Relaxed structures from a DFT study of Si3Ge (P-4m2) with P on 0.694% of the Si sites (2.5×10²⁰ cm⁻³); ordered alloy, periodic array of neutral dopants, site beside 4 Si, at the undoped r2SCAN lattice

They can include metastable forms, forms that only their symmetry keeps from distorting, and reference structures, such as a clean host or a free molecule. Many lattices were held, and may come from another functional.

A doped cell (48 Ge, 1 P and 143 Si atoms), relaxed in r2SCAN on the undoped crystal's lattice:
192
Lattice="15.5421 0 0 0 15.5421 0 0 0 16.4779" pbc="T T T"
Ge 7.772 -0.001 0.002
Ge 11.656 -0.001 0.002
Ge 0.017 3.894 0.007
Ge 3.869 3.894 0.007
Ge 7.772 3.887 0.002
Ge 11.656 3.887 0.002
Ge 0.017 15.533 0.007
Ge 3.869 15.533 0.007
Si 0.007 1.943 1.409
Si 3.878 1.943 1.409
Si 7.766 1.943 1.4
Si 11.662 1.943 1.4
Si 3.892 5.837 1.404
Si 7.774 5.831 1.402
Si 11.654 5.831 1.402
Si 15.536 5.837 1.404
Si 3.888 9.714 1.407
Si 7.773 9.714 1.404
Si 11.655 9.714 1.404
Si 15.539 9.714 1.407
Si 3.892 13.59 1.404
Si 7.774 13.597 1.402
Si 11.654 13.597 1.402
Si 15.536 13.59 1.404
P 1.943 1.943 2.746
Si 1.943 5.824 2.728
Si 5.833 5.833 2.746
Si 9.714 5.831 2.747
Si 13.595 5.833 2.746
Si 1.943 9.714 2.742
Si 5.831 9.714 2.746
Si 9.714 9.714 2.746
Si 13.596 9.714 2.746
Si 1.943 13.603 2.728
Si 5.833 13.595 2.746
Si 9.714 13.596 2.747
Si 13.595 13.595 2.746
Si 5.824 1.943 2.764
Si 9.714 1.943 2.751
Si 13.603 1.943 2.764
Si 1.943 0.007 4.083
Si 1.943 3.878 4.083
Si 5.837 3.892 4.089
Si 9.714 3.888 4.086
Si 13.59 3.892 4.089
Si 1.943 7.766 4.093
Si 5.831 7.774 4.09
Si 9.714 7.773 4.089
Si 13.597 7.774 4.09
Si 1.943 11.662 4.093
Si 5.831 11.654 4.09
Si 9.714 11.655 4.089
Si 13.597 11.654 4.09
Si 5.837 15.536 4.089
Si 9.714 15.539 4.086
Si 13.59 15.536 4.089
Ge 3.894 0.017 5.486
Ge 7.777 0 5.496
Ge 11.651 0 5.496
Ge 15.533 0.017 5.486
Ge 3.894 3.869 5.486
Ge 7.777 3.886 5.496
Ge 11.651 3.886 5.496
Ge 15.533 3.869 5.486
Ge -0.001 7.772 5.49
Ge 3.887 7.772 5.49
Ge 7.773 7.773 5.494
Ge 11.654 7.773 5.494
Ge -0.001 11.656 5.49
Ge 3.887 11.656 5.49
Ge 7.773 11.655 5.494
Ge 11.654 11.655 5.494
Si -0.001 1.943 6.907
Si 3.886 1.943 6.907
Si 7.773 1.943 6.898
Si 11.655 1.943 6.898
Si 0.009 5.826 6.886
Si 3.877 5.826 6.886
Si 7.773 5.83 6.896
Si 11.655 5.83 6.896
Si 0.002 9.714 6.897
Si 3.884 9.714 6.897
Si 7.773 9.714 6.9
Si 11.655 9.714 6.9
Si 0.009 13.602 6.886
Si 3.877 13.602 6.886
Si 7.773 13.598 6.896
Si 11.655 13.598 6.896
Si 1.943 1.943 8.245
Si 5.833 1.943 8.242
Si 9.714 1.943 8.243
Si 13.595 1.943 8.242
Si 1.943 5.826 8.237
Si 5.825 5.822 8.23
Si 9.714 5.828 8.242
Si 13.602 5.822 8.23
Si 1.943 9.714 8.24
Si 5.827 9.714 8.237
Si 9.714 9.714 8.247
Si 13.6 9.714 8.237
Si 1.943 13.601 8.237
Si 5.825 13.605 8.23
Si 9.714 13.6 8.242
Si 13.602 13.605 8.23
Si 5.828 -0.001 9.581
Si 9.714 -0.001 9.584
Si 13.6 -0.001 9.581
Si 1.943 3.887 9.583
Si 5.828 3.886 9.581
Si 9.714 3.886 9.584
Si 13.6 3.886 9.581
Si 1.943 7.77 9.581
Si 5.824 7.768 9.575
Si 9.714 7.768 9.587
Si 13.603 7.768 9.575
Si 1.943 11.658 9.581
Si 5.824 11.66 9.575
Si 9.714 11.66 9.587
Si 13.603 11.66 9.575
Si 1.943 15.54 9.583
Ge -0.001 -0.001 10.985
Ge 3.886 -0.001 10.985
Ge 7.77 0 10.986
Ge 11.658 0 10.986
Ge -0.001 3.886 10.985
Ge 3.886 3.886 10.985
Ge 7.77 3.886 10.986
Ge 11.658 3.886 10.986
Ge 0 7.77 10.984
Ge 3.886 7.77 10.984
Ge 7.765 7.765 10.985
Ge 11.663 7.765 10.985
Ge 0 11.658 10.984
Ge 3.886 11.658 10.984
Ge 7.765 11.663 10.985
Ge 11.663 11.663 10.985
Si 3.887 1.943 12.388
Si 7.77 1.943 12.39
Si 11.658 1.943 12.39
Si 15.54 1.943 12.388
Si -0.001 5.828 12.39
Si 3.886 5.828 12.39
Si 7.768 5.824 12.396
Si 11.66 5.824 12.396
Si -0.001 9.714 12.387
Si 3.886 9.714 12.387
Si 7.768 9.714 12.384
Si 11.66 9.714 12.384
Si -0.001 13.6 12.39
Si 3.886 13.6 12.39
Si 7.768 13.603 12.396
Si 11.66 13.603 12.396
Si 1.943 1.943 13.726
Si 5.826 1.943 13.734
Si 9.714 1.943 13.731
Si 13.601 1.943 13.734
Si 1.943 5.833 13.729
Si 5.822 5.825 13.741
Si 9.714 5.827 13.734
Si 13.605 5.825 13.741
Si 1.943 9.714 13.728
Si 5.828 9.714 13.729
Si 9.714 9.714 13.724
Si 13.6 9.714 13.729
Si 1.943 13.595 13.729
Si 5.822 13.602 13.741
Si 9.714 13.6 13.734
Si 13.605 13.602 13.741
Si 1.943 -0.001 15.064
Si 5.826 0.009 15.084
Si 9.714 0.002 15.074
Si 13.602 0.009 15.084
Si 1.943 3.886 15.064
Si 5.826 3.877 15.084
Si 9.714 3.884 15.074
Si 13.602 3.877 15.084
Si 1.943 7.773 15.072
Si 5.83 7.773 15.074
Si 9.714 7.773 15.07
Si 13.598 7.773 15.074
Si 1.943 11.655 15.072
Si 5.83 11.655 15.074
Si 9.714 11.655 15.07
Si 13.598 11.655 15.074
Ge 0 7.777 16.474
Ge 3.886 7.777 16.474
Ge 7.773 7.773 16.476
Ge 11.655 7.773 16.476
Ge 0 11.651 16.474
Ge 3.886 11.651 16.474
Ge 7.773 11.654 16.476
Ge 11.655 11.654 16.476

A doped cell (48 Ge, 1 P and 143 Si atoms), relaxed in r2SCAN on the undoped crystal's lattice:
192
Lattice="15.5421 0 0 0 15.5421 0 0 0 16.4779" pbc="T T T"
Ge 3.895 3.891 0.002
Ge 7.771 3.888 0.002
Ge 11.647 3.891 0.002
Ge 3.887 7.773 -0.001
Ge 7.771 7.773 -0.001
Ge 11.655 7.773 -0.001
Ge 3.887 11.654 -0.001
Ge 7.771 11.655 -0.001
Ge 11.655 11.654 -0.001
Ge 3.895 15.536 0.002
Ge 7.771 15.539 0.002
Ge 11.647 15.536 0.002
P 0 1.943 1.407
Si 3.878 1.943 1.391
Si 7.771 1.943 1.399
Si 11.664 1.943 1.391
Si 0 5.834 1.427
Si 3.89 5.833 1.405
Si 7.771 5.831 1.403
Si 11.652 5.833 1.405
Si 0 9.714 1.409
Si 3.888 9.714 1.405
Si 7.771 9.714 1.404
Si 11.654 9.714 1.405
Si 0 13.594 1.427
Si 3.89 13.594 1.405
Si 7.771 13.596 1.403
Si 11.652 13.594 1.405
Si 1.928 1.943 2.741
Si 5.823 1.943 2.75
Si 9.719 1.943 2.75
Si 13.614 1.943 2.741
Si 1.95 5.837 2.749
Si 5.831 5.83 2.748
Si 9.711 5.83 2.748
Si 13.592 5.837 2.749
Si 1.946 9.714 2.744
Si 5.83 9.714 2.746
Si 9.712 9.714 2.746
Si 13.596 9.714 2.744
Si 1.95 13.591 2.749
Si 5.831 13.597 2.748
Si 9.711 13.597 2.748
Si 13.592 13.591 2.749
Si 5.828 0 4.086
Si 9.714 0 4.086
Si 1.926 3.893 4.082
Si 5.828 3.886 4.086
Si 9.714 3.886 4.086
Si 13.617 3.893 4.082
Si 1.944 7.777 4.093
Si 5.83 7.773 4.09
Si 9.712 7.773 4.09
Si 13.598 7.777 4.093
Si 1.944 11.65 4.093
Si 5.83 11.655 4.09
Si 9.712 11.655 4.09
Si 13.598 11.65 4.093
Si 1.926 15.534 4.082
Si 13.617 15.534 4.082
Ge 3.882 0.009 5.482
Ge 7.771 0.001 5.492
Ge 11.66 0.009 5.482
Ge 0 3.888 5.503
Ge 3.882 3.876 5.482
Ge 7.771 3.884 5.492
Ge 11.66 3.876 5.482
Ge 0 7.774 5.492
Ge 3.888 7.773 5.493
Ge 7.771 7.773 5.495
Ge 11.654 7.773 5.493
Ge 0 11.654 5.492
Ge 3.888 11.654 5.493
Ge 7.771 11.654 5.495
Ge 11.654 11.654 5.493
Ge 0 15.539 5.503
Si 0 1.943 6.902
Si 3.884 1.943 6.896
Si 7.771 1.943 6.896
Si 11.658 1.943 6.896
Si 0 5.835 6.9
Si 3.88 5.825 6.889
Si 7.771 5.828 6.895
Si 11.662 5.825 6.889
Si 0 9.714 6.9
Si 3.885 9.714 6.901
Si 7.771 9.714 6.903
Si 11.657 9.714 6.901
Si 0 13.592 6.9
Si 3.88 13.603 6.889
Si 7.771 13.6 6.895
Si 11.662 13.603 6.889
Si 1.944 1.943 8.24
Si 5.828 1.943 8.238
Si 9.715 1.943 8.238
Si 13.598 1.943 8.24
Si 1.943 5.828 8.239
Si 5.825 5.825 8.233
Si 9.717 5.825 8.233
Si 13.599 5.828 8.239
Si 1.943 9.714 8.242
Si 5.826 9.714 8.244
Si 9.716 9.714 8.244
Si 13.599 9.714 8.242
Si 1.943 13.599 8.239
Si 5.825 13.603 8.233
Si 9.717 13.603 8.233
Si 13.599 13.599 8.239
Si 1.942 -0.001 9.58
Si 5.828 0 9.58
Si 9.714 0 9.58
Si 13.6 -0.001 9.58
Si 1.942 3.886 9.58
Si 5.828 3.886 9.58
Si 9.714 3.886 9.58
Si 13.6 3.886 9.58
Si 1.943 7.77 9.583
Si 5.824 7.766 9.581
Si 9.719 7.766 9.581
Si 13.599 7.77 9.583
Si 1.943 11.657 9.583
Si 5.824 11.662 9.581
Si 9.719 11.662 9.581
Si 13.599 11.657 9.583
Ge 3.885 -0.001 10.983
Ge 7.771 0 10.985
Ge 11.657 -0.001 10.983
Ge 0 3.887 10.985
Ge 3.885 3.886 10.983
Ge 7.771 3.886 10.985
Ge 11.657 3.886 10.983
Ge 0 7.77 10.987
Ge 3.882 7.768 10.991
Ge 7.771 7.767 10.981
Ge 11.66 7.768 10.991
Ge 0 11.658 10.987
Ge 3.882 11.66 10.991
Ge 7.771 11.66 10.981
Ge 11.66 11.66 10.991
Ge 0 15.541 10.985
Si 0 1.943 12.385
Si 3.891 1.943 12.385
Si 7.771 1.943 12.387
Si 11.652 1.943 12.385
Si 0 5.827 12.391
Si 3.884 5.822 12.396
Si 7.771 5.828 12.388
Si 11.658 5.822 12.396
Si 0 9.714 12.39
Si 3.886 9.714 12.39
Si 7.771 9.714 12.383
Si 11.657 9.714 12.39
Si 0 13.601 12.391
Si 3.884 13.605 12.396
Si 7.771 13.6 12.388
Si 11.658 13.605 12.396
Si 1.945 1.943 13.722
Si 5.829 1.943 13.731
Si 9.713 1.943 13.731
Si 13.597 1.943 13.722
Si 1.936 5.826 13.739
Si 5.83 5.829 13.733
Si 9.712 5.829 13.733
Si 13.606 5.826 13.739
Si 1.942 9.714 13.731
Si 5.83 9.714 13.729
Si 9.712 9.714 13.729
Si 13.6 9.714 13.731
Si 1.936 13.601 13.739
Si 5.83 13.599 13.733
Si 9.712 13.599 13.733
Si 13.606 13.601 13.739
Si 1.959 0.015 15.075
Si 5.834 0 15.071
Si 9.709 0 15.071
Si 13.583 0.015 15.075
Si 1.959 3.871 15.075
Si 5.834 3.885 15.071
Si 9.709 3.885 15.071
Si 13.583 3.871 15.075
Si 1.945 7.771 15.075
Si 5.829 7.772 15.072
Si 9.713 7.772 15.072
Si 13.597 7.771 15.075
Si 1.945 11.656 15.075
Si 5.829 11.655 15.072
Si 9.713 11.655 15.072
Si 13.597 11.656 15.075
Ge 0 3.902 16.471
Ge 0 7.768 16.472
Ge 0 11.66 16.472
Ge 0 15.526 16.471
